Relaxed structures: I41/amd Sn(101) on P-62m Pd2Ge(10-10)

6 cells of Sn(101) on 5 of Pd2Ge(10-10), with [10-1] along [1-210]; the film is strained by +0.3% and −0.5% in the plane and +0.2% along its normal. The learned potential PET-MAD placed the film on the substrate, for up to three pairs of terminations. DFT then relaxed up to 6 Å on each side of the interface, with the rest of the substrate held and the rest of the film rigid, and the same atoms of each slab alone.

The interface (Ge30Pd60Sn60), relaxed in r2SCAN+rVV10:
150
Lattice="0 6.6682 0 -17.4232 0 0 0 0 38.4" pbc="T T F"
Ge -13.938 0.129 7.462
Ge -10.454 0.129 7.462
Ge -6.969 0.129 7.462
Ge -3.484 0.129 7.462
Ge 0 0.129 7.462
Pd -15.681 5.047 7.554
Pd -12.197 5.047 7.554
Pd -8.712 5.047 7.554
Pd -5.228 5.047 7.554
Pd -1.743 5.047 7.554
Pd -13.938 2.725 7.806
Pd -10.454 2.725 7.806
Pd -6.969 2.725 7.806
Pd -3.484 2.725 7.806
Pd 0 2.725 7.806
Pd -15.682 0.9 9.031
Pd -12.197 0.9 9.031
Pd -8.713 0.9 9.031
Pd -5.228 0.9 9.031
Pd -1.743 0.9 9.031
Ge -15.681 3.393 9.417
Ge -12.197 3.393 9.417
Ge -8.712 3.393 9.417
Ge -5.227 3.393 9.417
Ge -1.743 3.393 9.417
Pd -13.939 5.433 9.811
Pd -10.455 5.433 9.811
Pd -6.97 5.433 9.811
Pd -3.485 5.433 9.811
Pd -0.001 5.433 9.811
Pd -13.939 1.993 11.021
Pd -10.455 1.993 11.021
Pd -6.97 1.993 11.021
Pd -3.486 1.993 11.021
Pd -0.001 1.993 11.021
Ge -15.681 0.005 11.347
Ge -12.197 0.005 11.347
Ge -8.712 0.005 11.347
Ge -5.228 0.005 11.347
Ge -1.743 0.005 11.347
Pd -15.681 4.216 11.725
Pd -12.197 4.216 11.725
Pd -8.712 4.216 11.725
Pd -5.228 4.216 11.725
Pd -1.743 4.216 11.725
Ge -13.946 3.328 13.249
Ge -3.47 3.28 13.216
Pd -13.944 5.981 13.24
Pd -3.466 5.987 13.223
Pd -0.006 5.958 13.24
Pd -8.704 1.537 13.327
Pd -5.253 1.543 13.272
Pd -1.703 1.546 13.284
Pd -15.709 1.55 13.281
Pd -12.185 1.557 13.297
Ge -17.42 3.341 13.267
Ge -10.432 3.313 13.262
Ge -6.998 3.338 13.282
Pd -7.012 5.942 13.312
Pd -10.42 5.977 13.251
Pd -5.171 4.226 14.694
Pd -12.166 4.265 14.727
Pd -1.773 4.236 14.75
Pd -15.685 4.276 14.771
Pd -8.767 4.208 14.89
Ge -5.196 0.001 15.213
Ge -1.708 0.006 15.245
Ge -15.712 0.032 15.26
Ge -8.632 0 15.336
Ge -12.357 0.067 15.262
Pd -3.45 1.929 15.504
Pd -14.017 2.048 15.499
Pd -6.899 2.01 15.538
Pd -10.469 1.901 15.594
Pd -0.003 2.016 15.557
Pd -6.797 5.246 16.748
Pd -0.042 5.322 16.736
Pd -10.593 5.657 16.724
Pd -13.855 5.238 16.802
Pd -3.537 5.319 16.769
Ge -12.111 3.308 16.947
Ge -15.624 3.309 17.037
Ge -5.131 3.293 16.957
Ge -1.857 3.377 17.039
Ge -8.722 3.085 17.066
Pd -5.082 0.889 17.634
Pd -1.722 0.944 17.645
Pd -15.79 0.866 17.669
Pd -12.713 0.978 17.701
Pd -8.119 0.801 17.789
Sn -8.898 5.054 18.935
Sn -11.888 5.583 19.208
Sn -0.089 2.618 19.256
Sn -14.911 5.002 19.261
Sn -5.922 5.504 19.326
Sn -0.223 6.034 19.339
Sn -2.955 4.947 19.363
Sn -6.343 2.36 19.523
Sn -11.774 2.6 19.688
Sn -3.345 1.329 19.768
Sn -14.477 1.377 19.952
Sn -9.205 1.367 20.14
Sn -8.885 3.744 21.864
Sn -11.822 0.099 22.046
Sn -3.156 3.474 21.991
Sn -14.728 3.583 22.026
Sn -6.044 0.162 22.051
Sn -0.221 0.201 22.153
Sn -0.218 3.122 22.56
Sn -3.136 6.463 22.617
Sn -11.783 3.105 22.723
Sn -6.068 3.108 22.699
Sn -14.747 6.507 22.657
Sn -8.912 6.531 22.726
Sn -14.743 1.999 24.785
Sn -8.936 1.999 24.785
Sn -3.128 1.999 24.785
Sn -11.84 5.334 24.785
Sn -6.032 5.334 24.785
Sn -0.224 5.334 24.785
Sn -11.84 1.617 25.485
Sn -6.032 1.617 25.485
Sn -0.224 1.617 25.485
Sn -14.743 4.951 25.485
Sn -8.936 4.951 25.485
Sn -3.128 4.951 25.485
Sn -14.745 0.485 27.61
Sn -8.937 0.485 27.61
Sn -3.129 0.485 27.61
Sn -11.841 3.819 27.61
Sn -6.033 3.819 27.61
Sn -0.225 3.819 27.61
Sn -11.839 0.102 28.287
Sn -6.032 0.102 28.287
Sn -0.224 0.102 28.287
Sn -14.743 3.436 28.287
Sn -8.935 3.436 28.287
Sn -3.128 3.436 28.287
Sn -11.831 2.384 30.333
Sn -6.023 2.384 30.333
Sn -0.216 2.384 30.333
Sn -14.735 5.718 30.333
Sn -8.927 5.718 30.333
Sn -3.119 5.718 30.333
Sn -14.738 1.945 30.961
Sn -8.93 1.945 30.961
Sn -3.123 1.945 30.961
Sn -11.834 5.279 30.961
Sn -6.027 5.279 30.961
Sn -0.219 5.279 30.961

The strained slab of I41/amd Sn(101) alone (Sn60), relaxed in r2SCAN+rVV10:
60
Lattice="0 6.6682 0 -17.4232 0 0 0 0 25.6" pbc="T T F"
Sn -8.926 5.104 6.672
Sn -11.767 1.941 7.227
Sn -6.078 1.954 7.269
Sn -0.207 1.965 7.376
Sn -14.684 5.271 7.369
Sn -3.159 5.271 7.373
Sn -14.681 1.516 7.7
Sn -3.157 1.518 7.697
Sn -11.726 4.843 7.715
Sn -6.123 4.86 7.706
Sn -0.209 4.881 7.677
Sn -8.926 1.192 7.818
Sn -8.923 3.733 9.443
Sn -11.792 0.293 9.808
Sn -6.052 0.28 9.828
Sn -0.207 0.231 9.868
Sn -14.679 3.552 9.872
Sn -3.162 3.551 9.874
Sn -11.735 3.28 10.44
Sn -6.109 3.277 10.434
Sn -0.208 3.28 10.413
Sn -14.698 6.595 10.426
Sn -3.139 6.597 10.422
Sn -8.925 6.578 10.582
Sn -14.727 2.073 12.597
Sn -8.92 2.073 12.597
Sn -3.112 2.073 12.597
Sn -11.824 5.407 12.597
Sn -6.016 5.407 12.597
Sn -0.208 5.407 12.597
Sn -11.824 1.691 13.297
Sn -6.016 1.691 13.297
Sn -0.208 1.691 13.297
Sn -14.727 5.025 13.297
Sn -8.92 5.025 13.297
Sn -3.112 5.025 13.297
Sn -14.729 0.559 15.421
Sn -8.921 0.559 15.421
Sn -3.113 0.559 15.421
Sn -11.825 3.893 15.421
Sn -6.017 3.893 15.421
Sn -0.209 3.893 15.421
Sn -11.823 0.176 16.099
Sn -6.016 0.176 16.099
Sn -0.208 0.176 16.099
Sn -14.727 3.51 16.099
Sn -8.919 3.51 16.099
Sn -3.112 3.51 16.099
Sn -11.815 2.458 18.145
Sn -6.007 2.458 18.145
Sn -0.2 2.458 18.145
Sn -14.719 5.792 18.145
Sn -8.911 5.792 18.145
Sn -3.104 5.792 18.145
Sn -14.722 2.019 18.773
Sn -8.914 2.019 18.773
Sn -3.107 2.019 18.773
Sn -11.818 5.353 18.773
Sn -6.011 5.353 18.773
Sn -0.203 5.353 18.773

The interface (Ge30Pd60Sn60), relaxed in r2SCAN+rVV10:
150
Lattice="0 6.6682 0 -17.4232 0 0 0 0 38.4" pbc="T T F"
Pd -13.943 1.723 7.396
Pd -10.458 1.723 7.396
Pd -6.974 1.723 7.396
Pd -3.489 1.723 7.396
Pd -0.004 1.723 7.396
Ge -15.683 6.642 7.587
Ge -12.199 6.642 7.587
Ge -8.714 6.642 7.587
Ge -5.23 6.642 7.587
Ge -1.745 6.642 7.587
Pd -15.684 4.176 7.847
Pd -12.199 4.176 7.847
Pd -8.715 4.176 7.847
Pd -5.23 4.176 7.847
Pd -1.746 4.176 7.847
Ge -13.941 3.364 9.385
Ge -10.457 3.364 9.385
Ge -6.972 3.364 9.385
Ge -3.487 3.364 9.385
Ge -0.003 3.364 9.385
Pd -13.941 5.938 9.409
Pd -10.456 5.938 9.409
Pd -6.971 5.938 9.409
Pd -3.487 5.938 9.409
Pd -0.002 5.938 9.409
Pd -15.684 1.589 9.557
Pd -12.2 1.589 9.557
Pd -8.715 1.589 9.557
Pd -5.23 1.589 9.557
Pd -1.746 1.589 9.557
Pd -15.684 4.229 10.976
Pd -12.199 4.229 10.976
Pd -8.714 4.229 10.976
Pd -5.23 4.229 10.976
Pd -1.745 4.229 10.976
Ge -15.679 6.655 11.39
Ge -12.194 6.655 11.39
Ge -8.709 6.655 11.39
Ge -5.225 6.655 11.39
Ge -1.74 6.655 11.39
Pd -13.939 2.068 11.761
Pd -10.454 2.068 11.761
Pd -6.97 2.068 11.761
Pd -3.485 2.068 11.761
Pd -0.001 2.068 11.761
Pd -13.939 5.407 12.884
Pd -10.45 5.408 12.894
Pd -6.946 5.401 12.919
Pd -3.509 5.4 12.919
Pd -0.005 5.408 12.894
Ge -15.667 3.315 13.258
Ge -12.21 3.315 13.259
Ge -8.698 3.318 13.263
Ge -5.227 3.326 13.287
Ge -1.756 3.318 13.263
Pd -15.654 0.887 13.695
Pd -12.223 0.887 13.696
Pd -8.678 0.885 13.702
Pd -5.226 0.894 13.733
Pd -1.779 0.884 13.703
Pd -15.66 4.887 15.116
Pd -12.218 4.887 15.116
Pd -8.684 4.886 15.135
Pd -1.77 4.886 15.135
Pd -17.416 2.589 15.165
Pd -10.46 2.589 15.168
Pd -5.227 4.895 15.195
Ge -17.41 6.634 15.171
Ge -10.466 6.634 15.173
Ge -6.976 0.006 15.319
Ge -3.479 0.008 15.322
Pd -13.939 2.574 15.25
Pd -6.977 2.562 15.303
Pd -3.478 2.562 15.305
Ge -13.939 6.665 15.278
Pd -12.146 0.85 16.898
Pd -8.862 0.808 16.893
Pd -1.589 0.808 16.888
Pd -15.731 0.85 16.898
Pd -5.232 0.759 16.981
Ge -8.756 3.255 17.049
Ge -5.227 3.252 17.047
Ge -1.696 3.255 17.046
Ge -15.691 3.295 17.069
Ge -12.189 3.295 17.07
Pd -13.94 5.056 17.372
Pd -10.455 5.06 17.352
Pd 0 5.064 17.354
Pd -7.04 5.1 17.474
Pd -3.411 5.104 17.472
Sn -13.933 0.621 19.032
Sn -17.092 0.557 19.175
Sn -10.767 0.554 19.164
Sn -7.726 0.409 19.272
Sn -2.701 0.397 19.275
Sn -5.223 5.001 19.528
Sn -5.208 1.848 19.628
Sn -13.927 3.574 19.758
Sn -8.057 3.622 19.835
Sn -2.377 3.627 19.829
Sn -16.823 4.305 19.907
Sn -11.029 4.301 19.91
Sn -13.927 5.873 21.824
Sn -16.854 2.003 21.864
Sn -11.002 1.99 21.855
Sn -8.145 5.83 22.04
Sn -2.287 5.83 22.047
Sn -5.218 2.551 22.421
Sn -13.927 2.112 22.722
Sn -5.217 5.461 22.688
Sn -8.158 2.043 22.818
Sn -2.277 2.043 22.818
Sn -16.78 5.365 22.805
Sn -11.075 5.366 22.804
Sn -16.832 0.927 24.863
Sn -11.024 0.927 24.863
Sn -5.217 0.927 24.863
Sn -13.928 4.261 24.863
Sn -8.121 4.261 24.863
Sn -2.313 4.261 24.863
Sn -13.928 0.544 25.563
Sn -8.121 0.544 25.563
Sn -2.313 0.544 25.563
Sn -16.832 3.878 25.563
Sn -11.024 3.878 25.563
Sn -5.217 3.878 25.563
Sn -13.929 2.746 27.687
Sn -8.122 2.746 27.687
Sn -2.314 2.746 27.687
Sn -16.833 6.081 27.687
Sn -11.025 6.081 27.687
Sn -5.218 6.081 27.687
Sn -16.832 2.363 28.364
Sn -11.024 2.363 28.364
Sn -5.217 2.363 28.364
Sn -13.928 5.697 28.364
Sn -8.12 5.697 28.364
Sn -2.313 5.697 28.364
Sn -13.92 1.311 30.41
Sn -8.112 1.311 30.41
Sn -2.304 1.311 30.41
Sn -16.824 4.645 30.41
Sn -11.016 4.645 30.41
Sn -5.208 4.645 30.41
Sn -16.827 0.872 31.038
Sn -11.019 0.872 31.038
Sn -5.212 0.872 31.038
Sn -13.923 4.206 31.038
Sn -8.115 4.206 31.038
Sn -2.308 4.206 31.038

The interface (Ge30Pd60Sn60), relaxed in r2SCAN+rVV10:
150
Lattice="0 6.6682 0 -17.4232 0 0 0 0 38.4" pbc="T T F"
Pd -15.685 0.9 7.293
Pd -12.2 0.9 7.293
Pd -8.715 0.9 7.293
Pd -5.231 0.9 7.293
Pd -1.746 0.9 7.293
Ge -15.683 3.347 7.662
Ge -12.198 3.347 7.662
Ge -8.714 3.347 7.662
Ge -5.229 3.347 7.662
Ge -1.744 3.347 7.662
Pd -13.943 5.309 8.041
Pd -10.459 5.309 8.041
Pd -6.974 5.309 8.041
Pd -3.489 5.309 8.041
Pd -0.005 5.309 8.041
Pd -13.94 2.091 9.188
Pd -10.455 2.091 9.188
Pd -6.97 2.091 9.188
Pd -3.486 2.091 9.188
Pd -0.001 2.091 9.188
Ge -15.683 0.01 9.497
Ge -12.199 0.01 9.497
Ge -8.714 0.01 9.497
Ge -5.229 0.01 9.497
Ge -1.745 0.01 9.497
Pd -15.683 4.237 9.98
Pd -12.198 4.237 9.98
Pd -8.713 4.237 9.98
Pd -5.229 4.237 9.98
Pd -1.744 4.237 9.98
Pd -15.682 1.548 11.44
Pd -12.198 1.548 11.44
Pd -8.713 1.548 11.44
Pd -5.228 1.548 11.44
Pd -1.744 1.548 11.44
Ge -13.939 3.329 11.48
Ge -10.454 3.329 11.48
Ge -6.97 3.329 11.48
Ge -3.485 3.329 11.48
Ge -0.001 3.329 11.48
Pd -13.939 5.981 11.489
Pd -10.455 5.981 11.489
Pd -6.97 5.981 11.489
Pd -3.485 5.981 11.489
Pd -0.001 5.981 11.489
Pd -15.677 4.229 13.01
Pd -12.185 4.225 13.046
Pd -8.724 4.224 13.046
Pd -5.233 4.228 13.01
Pd -1.743 4.213 13.009
Ge -1.744 6.649 13.343
Ge -15.672 6.652 13.347
Ge -5.237 6.652 13.347
Ge -12.2 6.66 13.374
Ge -8.709 6.66 13.374
Pd -13.936 2.021 13.732
Pd -10.455 1.994 13.75
Pd -6.975 2.02 13.729
Pd -3.489 2.019 13.716
Pd 0.001 2.018 13.714
Pd -13.939 5.293 15.049
Pd -3.459 5.324 14.989
Pd -0.031 5.322 14.992
Pd -10.453 5.299 15.083
Pd -6.974 5.291 15.052
Ge -15.746 3.357 15.294
Ge -5.172 3.357 15.294
Ge -1.746 3.37 15.329
Ge -12.236 3.367 15.375
Ge -8.669 3.368 15.377
Pd -15.709 0.84 15.625
Pd -5.208 0.841 15.625
Pd -1.743 0.88 15.618
Pd -12.244 0.87 15.681
Pd -8.662 0.872 15.681
Pd -17.419 2.532 17.112
Pd -3.496 2.533 17.109
Pd -14.072 2.588 17.059
Pd -6.838 2.584 17.076
Pd -10.451 2.658 17.058
Ge -3.463 0.033 17.228
Ge -0.027 0.031 17.231
Ge -13.995 0.055 17.246
Ge -10.454 0.092 17.17
Ge -6.916 0.052 17.252
Pd -15.733 4.929 17.325
Pd -5.177 4.931 17.323
Pd -1.747 4.918 17.359
Pd -12.258 4.918 17.452
Pd -8.654 4.92 17.46
Sn -1.752 2.806 19.195
Sn -15.972 2.847 19.313
Sn -4.962 2.85 19.3
Sn -12.938 3.085 19.401
Sn -8.012 3.055 19.401
Sn -10.463 5.063 19.58
Sn -10.487 1.532 19.728
Sn -1.76 6.442 19.825
Sn -16.234 5.746 19.954
Sn -4.711 5.748 19.957
Sn -13.304 6.5 20.014
Sn -7.641 6.498 20.017
Sn -1.76 4.213 21.923
Sn -16.268 1.341 21.982
Sn -4.676 1.357 21.97
Sn -13.395 4.266 22.172
Sn -7.548 4.263 22.161
Sn -10.47 0.891 22.525
Sn -1.762 1.333 22.845
Sn -10.47 4.65 22.795
Sn -13.415 1.37 22.896
Sn -7.527 1.369 22.897
Sn -16.337 4.735 22.902
Sn -4.609 4.732 22.9
Sn -16.28 2.505 24.965
Sn -10.473 2.505 24.965
Sn -4.665 2.505 24.965
Sn -13.377 5.839 24.965
Sn -7.569 5.839 24.965
Sn -1.761 5.839 24.965
Sn -13.377 2.887 25.665
Sn -7.569 2.887 25.665
Sn -1.761 2.887 25.665
Sn -16.28 6.221 25.665
Sn -10.473 6.221 25.665
Sn -4.665 6.221 25.665
Sn -13.377 0.685 27.789
Sn -7.57 0.685 27.789
Sn -1.762 0.685 27.789
Sn -16.281 4.019 27.789
Sn -10.474 4.019 27.789
Sn -4.666 4.019 27.789
Sn -16.28 1.068 28.467
Sn -10.472 1.068 28.467
Sn -4.665 1.068 28.467
Sn -13.376 4.402 28.467
Sn -7.569 4.402 28.467
Sn -1.761 4.402 28.467
Sn -13.368 2.12 30.513
Sn -7.56 2.12 30.513
Sn -1.753 2.12 30.513
Sn -16.272 5.454 30.513
Sn -10.464 5.454 30.513
Sn -4.656 5.454 30.513
Sn -16.275 2.56 31.141
Sn -10.467 2.56 31.141
Sn -4.66 2.56 31.141
Sn -13.371 5.894 31.141
Sn -7.563 5.894 31.141
Sn -1.756 5.894 31.141
